Relaxed structures: Pm-3m VRh3(100) on Fm-3m TiN(100)

5 cells of VRh3(100) on 8 of TiN(100), with [02-1] along [001]; the film is strained by +0.4% and +0.4% in the plane and −0.3% along its normal. The learned potential PET-MAD placed the film on the substrate, for up to three pairs of terminations. DFT then relaxed up to 6 Å on each side of the interface, with the rest of the substrate held and the rest of the film rigid, and the same atoms of each slab alone.

The strained slab of Pm-3m VRh3(100) alone (60 Rh and 20 V atoms), relaxed in r2SCAN+rVV10:
80
Lattice="5.9858 5.9858 0 -5.9858 5.9858 0 0 0 26.88" pbc="T T F"
Rh 2.944 2.976 6.936
Rh -0.658 4.163 6.934
Rh -4.24 5.354 6.936
Rh 4.133 6.562 6.935
Rh 0.543 7.769 6.936
V 0.651 1.802 7.174
V -2.94 2.999 7.172
V 1.853 5.39 7.173
V -1.741 6.59 7.174
V -0.545 10.177 7.173
Rh -1.19 2.381 8.802
Rh 1.197 3.589 8.799
Rh -2.394 4.787 8.804
Rh 3.599 4.776 8.803
Rh 0.007 5.973 8.796
Rh -3.585 7.17 8.795
Rh 2.393 7.18 8.802
Rh -1.198 8.376 8.804
Rh 1.203 9.565 8.807
Rh 0 11.969 8.797
Rh -0.592 4.183 10.723
Rh -4.185 5.38 10.723
Rh 4.197 6.576 10.723
Rh 0.605 7.771 10.724
Rh -2.987 8.97 10.723
V 0.609 1.789 10.79
V -2.982 2.986 10.79
V 1.807 5.382 10.791
V -1.785 6.578 10.791
V -0.587 10.17 10.791
Rh -1.191 2.387 12.589
Rh 1.203 3.584 12.589
Rh -2.389 4.781 12.589
Rh 3.597 4.781 12.589
Rh 0.006 5.978 12.589
Rh -3.586 7.175 12.589
Rh 2.4 7.175 12.589
Rh -1.191 8.373 12.589
Rh 1.203 9.57 12.589
Rh 0.006 11.964 12.589
V 0.604 1.788 14.468
Rh -0.593 4.183 14.468
Rh -4.184 5.38 14.468
V 1.801 5.38 14.468
V -1.79 6.577 14.468
Rh 4.196 6.577 14.468
Rh 0.604 7.774 14.468
Rh -2.987 8.971 14.468
V 2.999 8.971 14.468
V -0.593 10.168 14.468
Rh -1.193 2.387 16.299
Rh 1.201 3.583 16.3
Rh -2.39 4.78 16.3
Rh 3.596 4.781 16.299
Rh 0.004 5.978 16.299
Rh -3.587 7.175 16.299
Rh 2.399 7.174 16.3
Rh -1.193 8.372 16.3
Rh 1.201 9.57 16.299
Rh 0.004 11.963 16.3
Rh -0.595 4.182 18.175
Rh -4.187 5.38 18.175
Rh 4.193 6.577 18.175
Rh 0.602 7.774 18.175
Rh -2.99 8.971 18.175
V 0.611 1.789 18.267
V -2.981 2.986 18.267
V 1.808 5.38 18.267
V -1.783 6.577 18.267
V -0.586 10.169 18.267
Rh -1.188 2.385 19.942
Rh 1.205 3.586 19.941
Rh -2.386 4.783 19.941
Rh 3.601 4.78 19.942
Rh -5.978 5.98 19.941
Rh 0.009 5.977 19.942
Rh -3.582 7.174 19.942
Rh 2.402 7.177 19.941
Rh -1.189 8.374 19.941
Rh 1.206 9.568 19.942

The interface (48 N, 60 Rh, 48 Ti and 20 V atoms), relaxed in r2SCAN+rVV10:
176
Lattice="5.9858 5.9858 0 -5.9858 5.9858 0 0 0 40.32" pbc="T T F"
N -2.991 2.993 7.178
N 0.001 2.993 7.178
N -5.984 5.985 7.178
N -2.992 5.985 7.178
N 0.001 5.985 7.178
N 2.994 5.985 7.178
N -2.992 8.978 7.178
N 0.001 8.978 7.178
Ti -1.496 4.487 7.361
Ti 1.496 4.487 7.361
Ti -4.489 7.48 7.361
Ti -1.496 7.48 7.361
Ti 1.496 7.48 7.361
Ti 4.489 7.48 7.361
Ti -1.496 10.473 7.361
Ti 1.496 10.473 7.361
N -1.497 4.488 9.342
N 1.496 4.488 9.342
N -4.49 7.481 9.342
N -1.497 7.481 9.342
N 1.496 7.481 9.342
N 4.489 7.481 9.342
N -1.497 10.473 9.342
N 1.496 10.473 9.342
Ti -0.002 2.991 9.362
Ti 2.991 2.991 9.362
Ti -2.995 5.984 9.362
Ti -0.002 5.984 9.362
Ti 2.991 5.984 9.362
Ti 5.984 5.984 9.362
Ti -0.002 8.977 9.362
Ti 2.991 8.977 9.362
Ti 1.494 1.496 11.442
Ti -1.499 4.489 11.442
Ti 1.494 4.489 11.442
Ti 4.487 4.489 11.442
Ti -1.499 7.482 11.442
Ti 1.494 7.482 11.442
Ti 4.487 7.482 11.442
Ti 1.494 10.475 11.442
N -0.001 2.992 11.471
N 2.992 2.992 11.471
N -2.993 5.984 11.471
N -0.001 5.984 11.471
N 2.992 5.984 11.471
N 5.985 5.984 11.471
N -0.001 8.977 11.471
N 2.992 8.977 11.471
N -1.501 4.491 13.544
N 1.497 4.488 13.549
N 4.486 4.491 13.548
N 1.496 10.474 13.55
Ti -0.012 2.999 13.594
Ti 2.981 3.001 13.586
Ti -2.984 5.979 13.585
Ti 0.006 5.976 13.593
Ti 2.996 5.985 13.588
N -4.489 7.48 13.573
N -1.501 7.484 13.57
N 1.494 7.482 13.571
N 4.487 7.482 13.568
Ti -0.009 8.981 13.59
Ti 2.987 8.981 13.588
Ti 0.003 11.966 13.591
N 0.002 0.006 15.746
N -0.002 2.987 15.741
N 2.987 2.992 15.738
Ti -1.504 4.483 15.661
Ti 1.502 4.493 15.663
N -2.993 5.987 15.734
N -0.002 5.99 15.739
N 2.99 5.992 15.729
Ti -4.483 7.487 15.695
Ti -1.507 7.482 15.69
Ti 1.486 7.503 15.689
Ti 4.493 7.461 15.683
N -0.006 8.973 15.748
N 2.989 8.972 15.729
Ti -1.488 10.462 15.679
Ti 1.482 10.485 15.675
N -1.502 4.468 17.72
N 4.474 4.499 17.73
N 1.498 1.513 17.823
Ti -0.058 3.001 17.838
N -4.482 4.482 17.752
N 1.494 4.513 17.756
Ti 0.044 5.962 17.833
N -1.503 7.465 17.833
N 1.485 7.503 17.819
N 4.495 7.46 17.831
Ti 2.924 3.047 17.896
Ti -2.927 5.946 17.883
Ti -5.911 5.975 17.879
Ti 3.039 5.985 17.851
Ti -0.081 8.977 17.888
Ti 2.946 9.003 17.852
Rh 1.25 1.998 19.934
Rh -1.218 6.858 19.947
Rh 1.255 7.951 19.942
Rh 4.772 6.883 19.97
Rh 0.017 4.425 20.108
Rh 2.438 5.556 20.236
Rh 0.02 10.412 20.174
Rh -2.403 3.28 20.259
Rh -3.596 5.644 20.257
Rh -2.349 9.189 20.275
V -0.548 2.612 21.889
Rh 1.735 3.727 21.921
Rh -1.7 5.122 21.916
V 4.254 5.077 21.862
V 0.591 6.245 21.887
Rh -5.466 6.327 21.916
V -2.983 7.41 21.92
Rh 2.992 7.41 21.935
Rh -0.467 8.518 21.914
V 1.765 9.767 21.878
Rh 1.209 2.026 23.843
Rh -2.372 3.237 23.789
Rh 0.016 4.425 23.819
Rh -3.577 5.623 23.783
Rh 2.405 5.611 23.795
Rh -1.175 6.825 23.838
Rh 4.793 6.825 23.835
Rh 1.226 8.01 23.841
Rh -2.374 9.211 23.783
Rh 0.018 10.411 23.789
V -0.582 2.63 25.659
Rh 1.813 3.827 25.659
Rh -1.779 5.024 25.659
V 4.207 5.024 25.659
Rh -5.37 6.221 25.659
V 0.616 6.221 25.659
V -2.976 7.418 25.659
Rh 3.01 7.418 25.659
Rh -0.582 8.615 25.659
V 1.813 9.812 25.659
Rh 1.214 2.031 27.538
Rh -2.377 3.228 27.538
Rh 0.017 4.425 27.538
Rh -3.574 5.622 27.538
Rh 2.411 5.622 27.538
Rh -1.18 6.82 27.538
Rh 4.806 6.82 27.538
Rh 1.214 8.017 27.538
Rh -2.377 9.214 27.538
Rh 0.017 10.411 27.538
V -0.582 2.63 29.335
V 4.207 5.024 29.335
V 0.615 6.222 29.335
V -2.976 7.419 29.335
V 1.813 9.813 29.335
Rh 1.813 3.826 29.41
Rh -1.778 5.024 29.41
Rh -5.37 6.221 29.41
Rh 3.01 7.418 29.41
Rh -0.581 8.615 29.41
Rh 1.213 2.03 31.305
Rh -2.379 3.227 31.305
Rh 0.016 4.423 31.305
Rh -3.576 5.62 31.305
Rh 2.41 5.622 31.305
Rh -1.182 6.819 31.305
Rh 4.804 6.817 31.305
Rh 1.213 8.015 31.305
Rh -2.379 9.212 31.305
Rh 0.015 10.41 31.305
V -0.579 2.632 32.977
V 4.209 5.026 32.977
V 0.618 6.223 32.977
V -2.974 7.42 32.977
V 1.815 9.815 32.977
Rh 1.812 3.823 33.188
Rh -1.78 5.02 33.188
Rh -5.371 6.217 33.188
Rh 3.009 7.415 33.188
Rh -0.582 8.612 33.188

The strained slab of Pm-3m VRh3(100) alone (60 Rh and 20 V atoms), relaxed in r2SCAN+rVV10:
80
Lattice="5.9858 5.9858 0 -5.9858 5.9858 0 0 0 26.88" pbc="T T F"
Rh 1.213 2.032 6.914
Rh -2.378 3.229 6.914
Rh 0.016 4.426 6.914
Rh -3.576 5.623 6.914
Rh 2.41 5.623 6.914
Rh -1.181 6.82 6.914
Rh 4.804 6.82 6.914
Rh 1.213 8.018 6.914
Rh -2.379 9.215 6.914
Rh 0.016 10.412 6.914
V -0.582 2.63 8.554
V 4.206 5.024 8.554
V 0.615 6.221 8.554
V -2.977 7.419 8.554
V 1.812 9.813 8.554
Rh 1.811 3.828 8.708
Rh -1.781 5.025 8.708
Rh -5.372 6.222 8.708
Rh 3.008 7.42 8.708
Rh -0.584 8.617 8.708
Rh 1.212 2.032 10.573
Rh -2.379 3.229 10.573
Rh 0.015 4.427 10.573
Rh -3.576 5.624 10.573
Rh 2.409 5.624 10.573
Rh -1.182 6.821 10.573
Rh 4.804 6.821 10.573
Rh 1.212 8.018 10.573
Rh -2.379 9.215 10.573
Rh 0.015 10.412 10.573
V -0.584 2.631 12.413
Rh 1.811 3.828 12.413
Rh -1.781 5.025 12.413
V 4.205 5.025 12.413
Rh -5.372 6.222 12.413
V 0.614 6.222 12.413
V -2.978 7.42 12.413
Rh 3.008 7.42 12.413
Rh -0.584 8.617 12.413
V 1.811 9.814 12.413
Rh 1.212 2.032 14.292
Rh -2.379 3.229 14.292
Rh 0.015 4.427 14.292
Rh -3.576 5.624 14.292
Rh 2.409 5.624 14.292
Rh -1.182 6.821 14.292
Rh 4.804 6.821 14.292
Rh 1.212 8.018 14.292
Rh -2.379 9.215 14.292
Rh 0.015 10.412 14.292
V -0.584 2.631 16.089
V 4.205 5.026 16.089
V 0.613 6.223 16.089
V -2.978 7.42 16.089
V 1.811 9.815 16.089
Rh 1.811 3.828 16.164
Rh -1.78 5.025 16.164
Rh -5.372 6.222 16.164
Rh 3.008 7.419 16.164
Rh -0.583 8.616 16.164
Rh 1.211 2.032 18.058
Rh -2.381 3.229 18.058
Rh 0.014 4.425 18.059
Rh -3.578 5.622 18.059
Rh 2.408 5.623 18.058
Rh -1.184 6.82 18.058
Rh 4.802 6.819 18.059
Rh 1.211 8.016 18.059
Rh -2.381 9.213 18.059
Rh 0.013 10.412 18.058
V -0.581 2.633 19.731
V 4.207 5.027 19.731
V 0.616 6.225 19.731
V -2.976 7.422 19.731
V 1.813 9.816 19.731
Rh 1.81 3.824 19.942
Rh -1.782 5.021 19.942
Rh -5.373 6.219 19.942
Rh 3.007 7.416 19.942
Rh -0.584 8.613 19.942
